Relaxed surfaces of Zn3Te2S (Cc)

Miller indices refer to the conventional cell with roughly a = 7.2 Å, b = 12.4 Å, c = 7.2 Å, beta = 109.0°. A slab's termination, or an adsorbate's site, needn't be the most stable one. Unless it was free, the lattice is the bulk crystal's, which may come from another functional.

A (010) slab (4 S, 8 Te and 12 Zn atoms), relaxed in r2SCAN+rVV10 with the first 8 atoms held:
24
Lattice="7.1397 0 0 -2.3676 6.7502 0 0 0 24.8394" pbc="T T F"
Zn 1.37 6.746 11.071
Te -1.117 5.967 11.238
Te 3.637 2.592 11.346
Zn -1.016 3.371 11.513
Te 2.456 5.959 13.327
Zn 0.088 0.25 13.361
S 0.078 2.593 13.432
Zn 2.344 3.318 13.519
Te 3.532 2.629 6.894
S -1.129 5.999 7.204
Zn 5.688 3.804 7.657
Zn 3.248 0.193 7.776
Zn 4.745 6.685 9.018
Zn 2.524 3.58 9.125
S 2.474 5.954 9.141
Te 0.097 2.561 9.278
Zn 5.97 3.278 15.348
S 3.664 2.572 15.353
Te -1.071 5.929 15.381
Zn 3.709 0.206 15.528
Zn 2.258 3.605 16.844
Zn 6.89 0.254 17.076
Te -0.019 2.705 17.646
Te 2.322 5.997 17.781

A (010) slab (4 S, 8 Te and 12 Zn atoms), relaxed in r2SCAN+rVV10:
24
Lattice="7.1397 0 0 -2.3676 6.7502 0 0 0 24.9111" pbc="T T F"
Te 0.003 2.652 7.045
S 2.474 5.94 7.167
Zn 6.814 0.175 7.681
Zn 2.229 3.76 7.752
Zn 1.426 6.698 9.067
Zn -0.895 3.293 9.435
Te -1.034 5.914 9.353
Te 3.724 2.528 9.451
S 0.144 2.553 11.44
Te 2.511 5.915 11.367
Zn 0.147 0.206 11.465
Zn 2.415 3.275 11.64
Zn 5.985 3.275 13.271
Zn 3.717 0.206 13.446
S 3.714 2.553 13.471
Te -1.059 5.915 13.544
Te 0.155 2.528 15.46
Zn 2.675 3.293 15.476
Te 2.536 5.914 15.558
Zn -2.144 6.698 15.844
Zn 3.245 0.175 17.23
Zn 5.798 3.76 17.159
S -1.096 5.94 17.744
Te 3.573 2.652 17.866

A (101) slab (10 S, 20 Te and 30 Zn atoms), relaxed in r2SCAN+rVV10 with the first 12 atoms held:
60
Lattice="11.6599 0 0 0 12.3933 0 0 0 22.8527" pbc="T T F"
Zn 8.731 0.871 11.263
Zn 2.901 5.326 11.263
Te 10.206 3.045 11.42
Te 4.376 3.152 11.42
S 4.384 7.155 11.427
Te 10.213 7.26 11.415
Zn 3.042 9.074 11.428
Zn 8.872 9.516 11.428
Te 4.383 11.33 11.415
S 10.214 11.435 11.427
Zn 2.829 1.03 11.589
Zn 8.659 5.167 11.589
Te 4.484 3.058 7.007
Te 10.314 3.139 7.007
Te 4.467 7.245 7.078
Te 10.297 11.344 7.078
S 10.374 7.17 7.29
S 4.544 11.42 7.29
Zn 3.38 0.888 7.784
Zn 9.21 5.309 7.784
Zn 9.285 9.09 7.761
Zn 3.455 9.499 7.761
Zn 9.024 1.059 7.853
Zn 3.194 5.138 7.853
Zn 5.88 2.895 9.236
Zn 0.05 3.301 9.236
Zn 0.042 7.074 9.184
Zn 5.872 11.516 9.184
Te 1.448 9.277 9.346
Te 7.278 9.313 9.346
S 7.298 0.993 9.364
Te 1.406 1.059 9.404
Te 7.236 5.137 9.404
S 1.468 5.203 9.364
Zn 5.644 7.23 9.429
Zn 11.474 11.359 9.429
Te 7.282 1.052 13.447
Te 1.452 5.145 13.447
Zn 5.783 7.088 13.398
Zn 11.613 11.501 13.398
S 1.409 0.993 13.469
S 7.239 5.203 13.469
Te 1.432 9.305 13.488
Te 7.262 9.285 13.488
Zn 0.047 2.924 13.613
Zn 5.877 3.273 13.613
Zn 11.526 7.208 13.705
Zn 5.696 11.382 13.705
Zn 3.197 0.916 14.917
Zn 9.027 5.281 14.917
Zn 9.189 1.037 15.147
Zn 3.359 5.16 15.147
Zn 9.247 9.158 15.1
Zn 3.417 9.432 15.1
S 10.16 7.147 15.552
S 4.33 11.443 15.552
Te 4.483 2.972 15.831
Te 10.313 3.225 15.831
Te 4.643 7.277 15.777
Te 10.473 11.313 15.777

A (22-1) slab (8 S, 16 Te and 24 Zn atoms), relaxed in r2SCAN+rVV10 with the first 18 atoms held:
48
Lattice="7.1548 0 0 -1.2134 13.6375 0 0 0 26.1084" pbc="T T F"
S 2.171 0.115 10.884
Zn 1 11.418 11.35
Te 5.716 10.431 11.38
Te 3.313 7.101 11.886
Zn 5.817 7.883 11.939
Zn 3.377 4.491 12.112
Te 0.88 3.766 12.366
Zn 1.002 1.162 12.625
Te 5.639 0.434 12.857
Zn 4.237 11.497 13.251
S 2.027 10.73 13.361
Zn 1.919 8.382 13.741
S -0.223 7.411 13.945
Te 4.535 4.09 14.44
Zn -0.181 5.077 14.41
Te 2.131 0.76 14.947
Zn 4.636 1.542 15
Zn 0.982 11.788 15.173
S 5.346 9.667 7.189
S 3.226 6.407 7.779
Te 0.958 3.12 8.045
Zn 0.162 9.894 8.005
Zn 5.089 7.588 8.149
Te 4.419 13.577 8.511
Zn 3.104 4.334 8.751
Zn 4.688 11.075 9.01
Zn 0.751 0.874 9.26
Te 2.184 10.132 9.349
Zn 2.214 7.449 9.569
Te -0.307 6.714 9.8
Zn 6.749 4.072 10.098
S 4.485 3.401 10.311
Zn 4.384 1.003 10.612
Te 5.642 10.984 15.396
Zn 5.802 8.377 15.847
Te 3.276 7.631 15.856
S 0.882 4.304 16.344
Zn 3.102 5.06 16.492
Zn 4.133 12.46 16.91
S 5.692 1.087 16.991
Zn 0.815 1.936 17.021
Zn 1.833 9.042 17.407
Zn 6.65 5.463 17.741
Te 1.896 11.554 17.675
Te -0.348 7.989 18.215
Zn 4.034 2.136 18.321
Te 4.424 4.662 18.696
Te 1.839 1.391 19.251
